Relaxed surfaces of CsISe5Te7Zr12Si12 (Amm2)

Miller indices refer to the conventional cell with roughly a = 5.2 Å, b = 5.2 Å, c = 64.0 Å. A slab's termination, or an adsorbate's site, needn't be the most stable one. Unless it was free, the lattice is the bulk crystal's, which may come from another functional.

A (011) slab (3 Cs, 3 I, 15 Se, 36 Si, 21 Te and 36 Zr atoms), relaxed in r2SCAN+rVV10 with the first 57 atoms held:
114
Lattice="5.1405 0 0 0 32.2387 0 0 0 33.2252" pbc="T T F"
Zr 2.57 14.483 12.943
Se 0 13.451 13.025
Te 2.57 10.867 13.232
Zr 0 9.503 13.341
Si 1.286 25.993 13.312
Si 3.854 25.993 13.312
Zr 2.57 5.245 13.681
Te 0 3.839 13.794
I 2.57 0.51 14.06
Si 1.285 16.732 14.052
Si 3.855 16.732 14.052
Te 0 29.643 14.308
Zr 2.57 28.236 14.42
Si 1.285 7.474 14.792
Si 3.856 7.474 14.792
Zr 0 23.971 14.761
Te 2.57 22.6 14.871
Se 0 20.013 15.078
Zr 2.57 18.983 15.16
Zr 0 14.688 15.504
Se 2.57 13.656 15.586
Te 0 11.072 15.793
Zr 2.57 9.707 15.902
Si 1.286 26.197 15.871
Si 3.854 26.197 15.871
Zr 0 5.448 16.242
Te 2.57 4.044 16.354
Cs 0 0.779 16.616
Si 1.285 16.937 16.612
Si 3.855 16.937 16.612
Se 2.57 29.521 16.895
Zr 0 28.434 16.982
Zr 2.57 24.173 17.323
Si 1.285 7.679 17.353
Si 3.856 7.679 17.353
Te 0 22.805 17.432
Se 2.57 20.217 17.639
Zr 0 19.188 17.721
Se 0 13.861 18.147
Zr 2.57 14.892 18.065
Te 2.57 11.276 18.354
Si 1.286 26.402 18.434
Si 3.854 26.402 18.434
Zr 0 9.912 18.463
Zr 2.57 5.655 18.803
Te 0 4.249 18.915
I 2.57 0.92 19.182
Si 1.285 17.142 19.173
Si 3.855 17.142 19.173
Te 0 30.053 19.43
Zr 2.57 28.646 19.542
Si 1.285 7.884 19.913
Si 3.856 7.884 19.913
Zr 0 24.38 19.883
Te 2.57 23.009 19.993
Se 0 20.422 20.2
Zr 2.57 19.392 20.282
Te 0 27.959 7.994
Si 1.338 25.604 8.348
Si 3.802 25.604 8.348
I 2.57 30.694 8.446
Te 2.57 22.272 9.39
Zr 2.57 27.86 9.463
Zr 0 23.637 9.604
Se 0 19.282 9.807
Te 0 10.216 10.227
Se 2.57 13.583 10.235
Zr 2.57 18.649 10.328
Te 2.57 4.145 10.625
Zr 0 14.362 10.634
Si 1.267 25.804 10.797
Si 3.874 25.804 10.797
Zr 2.57 9.247 10.96
Cs 0 0.178 11.273
Zr 0 5.126 11.316
Si 1.29 16.563 11.521
Si 3.85 16.563 11.521
Se 2.57 29.172 11.789
Zr 0 27.999 11.918
Zr 2.57 23.741 12.125
Te 0 22.361 12.226
Si 1.285 7.278 12.272
Si 3.855 7.278 12.272
Zr 0 18.804 12.647
Se 2.57 19.889 12.559
Se 2.57 13.996 20.645
Zr 0 15.03 20.61
Te 0 11.529 20.926
Si 1.287 26.607 20.955
Si 3.854 26.607 20.955
Zr 2.57 10.203 21.079
Zr 0 5.879 21.436
Te 2.57 4.503 21.542
Si 1.285 17.285 21.678
Si 3.856 17.285 21.678
Cs 0 1.387 21.777
Zr 0 28.76 21.9
Zr 2.57 24.622 22.259
Se 2.57 29.543 22.346
Si 1.281 8.158 22.462
Si 3.859 8.158 22.462
Zr 0 19.493 22.736
Se 2.57 20.511 22.795
Zr 2.57 15.181 23.044
Te 0 23.688 23.007
Se 0 14.275 23.264
Zr 0 10.428 23.589
Te 2.57 11.779 23.795
Zr 2.57 6.183 23.957
Si 1.29 17.423 24.093
Si 3.851 17.423 24.093
Te 0 4.839 24.289
Si 1.282 8.404 24.868
Si 3.858 8.404 24.868

A (100) slab (3 Cs, 3 I, 15 Se, 36 Si, 21 Te and 36 Zr atoms), relaxed in r2SCAN+rVV10 with the first 44 atoms held:
114
Lattice="5.1382 0 0 2.5691 32.1361 0 0 0 31.8029" pbc="T T F"
Si 1.285 6.779 13.331
Si 3.853 6.779 13.331
Si 1.285 16.069 13.332
Si 3.854 16.069 13.332
Si 3.854 25.357 13.332
Si 6.423 25.357 13.332
Cs 5.138 0.04 14.617
Te 2.569 3.22 14.617
Zr 5.138 4.639 14.617
Zr 2.569 8.91 14.617
Te 5.138 10.285 14.617
Se 2.569 12.881 14.617
Zr 5.138 13.914 14.617
Zr 2.569 18.223 14.617
Se 5.138 19.258 14.617
Te 2.569 21.851 14.617
Zr 5.138 23.219 14.617
Zr 2.569 27.492 14.617
Te 5.138 28.901 14.617
Si 1.285 6.779 15.903
Si 3.853 6.779 15.903
Si 1.285 16.069 15.902
Si 3.854 16.069 15.902
Si 3.854 25.357 15.902
Si 6.423 25.357 15.902
I 2.569 0.104 17.187
Se 5.138 3.547 17.187
Zr 2.569 4.631 17.187
Zr 5.138 8.912 17.187
Te 2.569 10.286 17.187
Se 5.138 12.881 17.187
Zr 2.569 13.914 17.187
Zr 5.138 18.223 17.187
Se 2.569 19.258 17.187
Te 5.138 21.851 17.187
Zr 2.569 23.219 17.187
Zr 5.138 27.49 17.187
Te 2.569 28.9 17.187
Si 1.285 6.779 18.471
Si 3.853 6.779 18.471
Si 1.285 16.069 18.472
Si 3.854 16.069 18.472
Si 3.854 25.357 18.472
Si 6.423 25.357 18.472
Si 1.279 6.81 8.372
Si 3.861 6.813 8.372
Si 6.537 25.224 8.381
Te 2.474 22.333 8.887
Te 5.228 28.308 8.851
Te 5.137 10.34 9.168
Te 2.569 3.324 9.264
Se 2.566 13.165 9.317
Se 5.125 18.897 9.293
Cs 5.139 0.123 9.438
Zr 2.569 8.956 9.46
Zr 5.033 23.318 9.529
Zr 2.673 27.315 9.517
Zr 5.138 4.697 9.565
Zr 5.135 13.8 9.784
Zr 2.562 18.144 9.758
Si 1.292 6.825 10.786
Si 3.845 6.824 10.786
Si 3.857 16.019 10.801
Si 6.41 16.019 10.801
Si 6.41 25.331 10.794
Si 3.859 25.33 10.858
Te 2.596 28.881 11.927
I 5.143 32.013 11.924
Zr 2.569 4.616 12.006
Zr 5.138 8.971 11.991
Te 2.568 10.336 12.003
Se 2.562 19.313 12.038
Te 5.108 21.807 11.955
Zr 2.53 23.193 12.016
Zr 5.171 27.49 12.001
Se 5.138 3.538 12.05
Se 5.136 12.799 12.124
Zr 2.567 13.883 12.103
Zr 5.131 18.202 12.088
Te 2.57 3.145 19.68
Zr 5.138 4.642 19.699
Se 2.567 12.836 19.744
Zr 2.561 18.264 19.75
Se 5.13 19.315 19.739
Zr 2.569 8.911 19.781
Te 5.138 10.316 19.825
Zr 5.136 13.886 19.756
Te 2.551 21.813 19.806
Zr 5.114 23.158 19.791
Zr 2.62 27.458 19.797
Te 5.175 28.915 19.907
Cs 5.143 0.094 20.161
Si 6.441 25.291 20.94
Si 1.308 6.728 21.003
Si 3.83 6.728 21.003
Si 3.848 16.079 20.985
Si 6.415 16.079 20.985
Si 3.879 25.3 21.005
Zr 2.57 4.458 22.136
Zr 5.138 8.797 22.162
Zr 2.564 13.936 22.2
Zr 5.127 18.229 22.199
Zr 2.497 23.267 22.269
Zr 5.269 27.274 22.287
Se 5.135 12.956 22.355
Se 2.55 19.22 22.351
Se 5.139 4.169 22.583
Te 2.569 9.806 22.836
Te 5.075 22.23 22.85
Te 2.685 28.164 23.015
I 2.57 1.599 23.098
Si 3.85 16.076 23.41
Si 6.419 16.091 23.409
Si 3.746 25.376 23.419

A (106) slab (3 Cs, 3 I, 15 Se, 36 Si, 21 Te and 36 Zr atoms), relaxed in r2SCAN+rVV10 with the first 41 atoms held:
114
Lattice="5.1382 0 0 2.5691 35.6449 0 0 0 30.2684" pbc="T T F"
Zr 5.138 18.709 12.669
Se 2.569 7.165 12.83
Zr 5.138 13.093 12.825
Te 2.569 24.944 12.809
Si 1.285 10.595 13.051
Si 3.854 10.595 13.051
Zr 5.138 8.097 13.277
Se 2.569 14.027 13.272
Te 5.138 31.876 13.285
Zr 5.138 2.475 13.431
Si 3.854 35.641 13.666
Si 6.422 35.641 13.666
Zr 2.569 33.155 13.899
Te 2.569 3.713 14.025
I 5.138 27.955 14.254
Te 5.138 16.364 14.394
Zr 2.569 22.562 14.517
Si 3.854 20.081 14.752
Si 6.423 20.081 14.752
Zr 2.569 17.598 14.986
Se 5.138 6.053 15.148
Zr 2.569 11.981 15.142
Te 5.138 23.832 15.127
Si 1.285 9.483 15.368
Si 3.854 9.483 15.368
Zr 2.569 6.984 15.595
Se 5.138 12.914 15.59
Zr 2.569 1.361 15.747
Se 2.569 31.059 15.744
Si 3.854 34.528 15.985
Si 6.422 34.528 15.985
Zr 5.138 32.036 16.213
Te 5.138 2.6 16.342
Cs 2.569 26.785 16.544
Te 2.569 15.252 16.711
Zr 5.138 21.448 16.834
Si 3.854 18.969 17.07
Si 6.423 18.969 17.07
Zr 5.138 16.485 17.303
Te 2.569 22.72 17.444
Zr 5.138 10.869 17.459
Se 2.569 9.466 8.23
Se 2.569 15.954 8.309
Si 1.282 12.789 8.513
Si 3.857 12.789 8.513
Zr 5.138 15.237 8.541
Te 5.138 34.576 8.472
Te 2.569 5.572 8.636
Zr 5.138 10.321 8.776
Zr 5.138 4.484 8.94
Si 1.273 2.114 9.104
Si 3.866 2.114 9.104
Zr 2.569 35.303 9.404
Te 5.138 18.703 9.501
Te 5.138 25.676 9.693
I 5.138 31.169 9.706
Zr 2.569 24.557 10.052
Si 3.865 22.184 10.181
Si 6.411 22.184 10.181
Zr 2.569 19.765 10.35
Se 5.138 8.235 10.49
Zr 2.569 14.217 10.581
Si 1.277 11.718 10.759
Si 3.861 11.718 10.759
Zr 2.569 9.194 10.956
Zr 2.569 3.562 11.075
Se 5.138 15.209 11.096
Se 2.569 33.296 11.147
Si 1.278 1.095 11.371
Si 3.861 1.095 11.371
Zr 5.138 34.205 11.502
Cs 2.569 29.083 11.619
Te 5.138 4.887 11.698
Te 2.569 17.461 12.037
Zr 5.138 23.645 12.161
Si 3.831 21.175 12.43
Si 6.446 21.175 12.43
Se 2.569 4.909 17.364
Si 1.297 8.379 17.675
Si 3.841 8.379 17.675
Te 5.138 29.555 17.794
Zr 5.138 5.9 17.86
Se 2.569 11.83 17.907
Zr 5.138 0.261 18.14
Si 3.868 33.416 18.291
Si 6.408 33.416 18.291
Zr 2.569 30.937 18.486
Te 2.569 1.502 18.754
Te 5.138 14.023 18.99
Zr 2.569 20.289 19.208
Si 3.863 17.808 19.391
Si 6.413 17.808 19.391
Zr 2.569 15.291 19.623
Zr 2.569 9.822 19.67
Te 5.138 21.561 19.811
Zr 2.569 4.932 19.924
Si 1.278 7.345 19.935
Si 3.86 7.345 19.935
Se 5.138 4.176 20.129
I 5.138 26.562 20.137
Se 5.138 10.612 20.227
Zr 5.138 34.726 20.379
Si 3.857 32.289 20.494
Si 6.419 32.289 20.494
Zr 5.138 29.838 20.573
Se 2.569 29.279 20.946
Te 5.138 0.095 21.171
Cs 2.569 24.162 21.298
Zr 5.138 19.138 21.458
Si 1.292 16.714 21.619
Si 3.846 16.714 21.619
Zr 5.138 14.323 21.75
Te 2.569 13.15 21.979
Te 2.569 20.224 22.261
